Relaxed structures: BaGa2Ge2

Films of BaGa2Ge2 were cut with (010), (100) or (110) faces. Each has the bulk's composition, and bare surfaces. Indices refer to the conventional cell of the ordered crystal (Cmcm). The in-plane lattice was held at the bulk's, and all atoms relaxed.

BaGa2Ge2 (Cmcm), relaxed in PBEsol:
{"group": "Cmcm", "cell": {"a": 4.379, "b": 10.738, "c": 10.011}, "sites": [["Ba", "4c", 0, 0.0877, 0.75], ["Ga", "8f", 0, 0.3885, 0.5354], ["Ge", "8f", 0, 0.1999, 0.1233]]}

The (010) surface of BaGa2Ge2 (Cmcm), 10.7 Å film, relaxed in r2SCAN:
20
Lattice="10.2008 0 0 0 4.3806 0 0 0 21.8519" pbc="T T F"
Ba 2.55 0 6.611
Ga 5.256 2.19 6.714
Ga 10.045 2.19 6.714
Ge 6.385 0 7.455
Ge 8.916 0 7.455
Ge 1.313 2.19 8.906
Ge 3.787 2.19 8.906
Ga 0.228 0 9.628
Ga 4.873 0 9.628
Ba 7.651 2.19 9.765
Ba 2.55 2.19 12.087
Ga 5.328 0 12.224
Ga 9.973 0 12.224
Ge 6.414 2.19 12.946
Ge 8.888 2.19 12.946
Ge 1.284 0 14.397
Ge 3.816 0 14.397
Ga 0.156 2.19 15.138
Ga 4.944 2.19 15.138
Ba 7.651 0 15.241

The (010) surface of BaGa2Ge2 (Cmcm), 10.7 Å film, relaxed in PBEsol:
20
Lattice="10.0113 0 0 0 4.3794 0 0 0 21.8519" pbc="T T F"
Ba 2.503 0 6.708
Ga 5.144 2.19 6.725
Ga 9.873 2.19 6.725
Ge 6.25 0 7.471
Ge 8.767 0 7.471
Ge 1.267 2.19 8.934
Ge 3.738 2.19 8.934
Ga 0.219 0 9.652
Ga 4.787 0 9.652
Ba 7.508 2.19 9.764
Ba 2.503 2.19 12.088
Ga 5.224 0 12.2
Ga 9.793 0 12.2
Ge 6.273 2.19 12.918
Ge 8.744 2.19 12.918
Ge 1.244 0 14.381
Ge 3.762 0 14.381
Ba 7.508 0 15.144
Ga 0.138 2.19 15.127
Ga 4.868 2.19 15.127

The (100) surface of BaGa2Ge2 (Cmcm), 8.8 Å film, relaxed in r2SCAN:
40
Lattice="10.8197 0 0 0 10.2008 0 0 0 19.5636" pbc="T T F"
Ge 3.233 1.266 6.444
Ba 6.334 2.55 6.407
Ge 3.233 3.835 6.444
Ge 7.587 6.366 6.444
Ba 4.486 7.651 6.407
Ge 7.587 8.935 6.444
Ga 9.581 0.09 6.61
Ga 9.581 5.01 6.61
Ga 1.239 5.191 6.61
Ga 1.239 10.11 6.61
Ge 8.629 1.255 8.634
Ge 8.629 3.845 8.634
Ge 2.191 6.355 8.634
Ge 2.191 8.946 8.634
Ga 4.174 0.382 8.67
Ga 4.174 4.719 8.67
Ga 6.645 5.482 8.67
Ga 6.645 9.819 8.67
Ba 0.913 2.55 8.777
Ba 9.906 7.651 8.777
Ba 6.323 2.55 10.787
Ba 4.497 7.651 10.787
Ga 9.584 0.382 10.894
Ge 3.219 1.255 10.93
Ge 3.219 3.845 10.93
Ga 9.584 4.719 10.894
Ga 1.235 5.482 10.894
Ge 7.601 6.355 10.93
Ge 7.601 8.946 10.93
Ga 1.235 9.819 10.894
Ga 4.171 0.09 12.953
Ga 4.171 5.01 12.953
Ga 6.649 5.191 12.953
Ga 6.649 10.11 12.953
Ge 8.643 1.266 13.12
Ge 8.643 3.835 13.12
Ge 2.177 6.366 13.12
Ge 2.177 8.935 13.12
Ba 0.924 2.55 13.157
Ba 9.895 7.651 13.157

The (100) surface of BaGa2Ge2 (Cmcm), 8.8 Å film, relaxed in PBEsol:
40
Lattice="10.7382 0 0 0 10.0113 0 0 0 19.5636" pbc="T T F"
Ge 3.233 1.228 6.424
Ge 3.233 3.778 6.424
Ge 7.505 6.233 6.424
Ge 7.505 8.784 6.424
Ba 6.296 2.503 6.475
Ba 4.443 7.508 6.475
Ga 9.511 0.12 6.591
Ga 9.511 4.886 6.591
Ga 1.228 5.125 6.591
Ga 1.228 9.891 6.591
Ga 4.162 0.41 8.664
Ge 8.564 1.211 8.652
Ge 8.564 3.795 8.652
Ga 4.162 4.596 8.664
Ga 6.576 5.415 8.664
Ge 2.174 6.217 8.652
Ge 2.174 8.8 8.652
Ga 6.576 9.602 8.664
Ba 0.914 2.503 8.759
Ba 9.824 7.508 8.759
Ba 6.283 2.503 10.804
Ba 4.455 7.508 10.804
Ga 9.531 0.41 10.9
Ge 3.195 1.211 10.912
Ge 3.195 3.795 10.912
Ga 9.531 4.596 10.9
Ga 1.207 5.415 10.9
Ge 7.543 6.217 10.912
Ge 7.543 8.8 10.912
Ga 1.207 9.602 10.9
Ga 4.141 0.12 12.972
Ga 4.141 4.886 12.972
Ga 6.597 5.125 12.972
Ga 6.597 9.891 12.972
Ge 8.602 1.228 13.139
Ba 0.926 2.503 13.089
Ge 8.602 3.778 13.139
Ge 2.136 6.233 13.139
Ba 9.812 7.508 13.089
Ge 2.136 8.784 13.139

The (110) surface of BaGa2Ge2 (Cmcm), 12.2 Å film, relaxed in r2SCAN:
30
Lattice="10.2008 0 0 0 5.8364 0 0 0 24.4458" pbc="T T F"
Ba 2.55 4.782 6.66
Ge 6.407 3.764 7.037
Ge 8.894 3.764 7.037
Ga 0.275 2.024 7.785
Ga 4.826 2.024 7.785
Ga 5.479 5.536 8.544
Ga 9.822 5.536 8.544
Ge 1.255 3.71 9.432
Ge 3.845 3.71 9.432
Ba 7.651 2.49 9.953
Ba 2.55 0.829 10.468
Ge 6.366 5.478 10.986
Ge 8.935 5.478 10.986
Ga 0.321 3.648 11.798
Ga 4.779 3.648 11.798
Ga 5.422 1.344 12.648
Ga 9.88 1.344 12.648
Ge 1.266 5.35 13.46
Ge 3.835 5.35 13.46
Ba 7.651 4.163 13.978
Ba 2.55 2.502 14.492
Ge 6.355 1.282 15.014
Ge 8.946 1.282 15.014
Ga 0.378 5.292 15.901
Ga 4.722 5.292 15.901
Ga 5.375 2.968 16.66
Ga 9.926 2.968 16.66
Ge 1.307 1.228 17.409
Ge 3.794 1.228 17.409
Ba 7.651 0.21 17.786

The (110) surface of BaGa2Ge2 (Cmcm), 12.2 Å film, relaxed in PBEsol:
30
Lattice="10.0113 0 0 0 5.7985 0 0 0 24.4458" pbc="T T F"
Ba 2.503 4.771 6.715
Ge 6.27 3.727 7.034
Ge 8.747 3.727 7.034
Ga 0.361 1.996 7.763
Ga 4.644 1.996 7.763
Ga 5.394 5.52 8.533
Ga 9.623 5.52 8.533
Ge 1.214 3.695 9.453
Ge 3.792 3.695 9.453
Ba 7.508 2.474 9.949
Ba 2.503 0.833 10.486
Ge 6.234 5.435 10.97
Ge 8.783 5.435 10.97
Ga 0.335 3.615 11.818
Ga 4.671 3.615 11.818
Ga 5.34 1.345 12.628
Ga 9.677 1.345 12.628
Ge 1.228 5.323 13.475
Ge 3.778 5.323 13.475
Ba 7.508 4.127 13.96
Ba 2.503 2.485 14.497
Ge 6.22 1.264 14.993
Ge 8.797 1.264 14.993
Ga 0.388 5.237 15.913
Ga 4.618 5.237 15.913
Ga 5.367 2.964 16.683
Ga 9.65 2.964 16.683
Ge 1.265 1.232 17.412
Ge 3.741 1.232 17.412
Ba 7.508 0.188 17.731
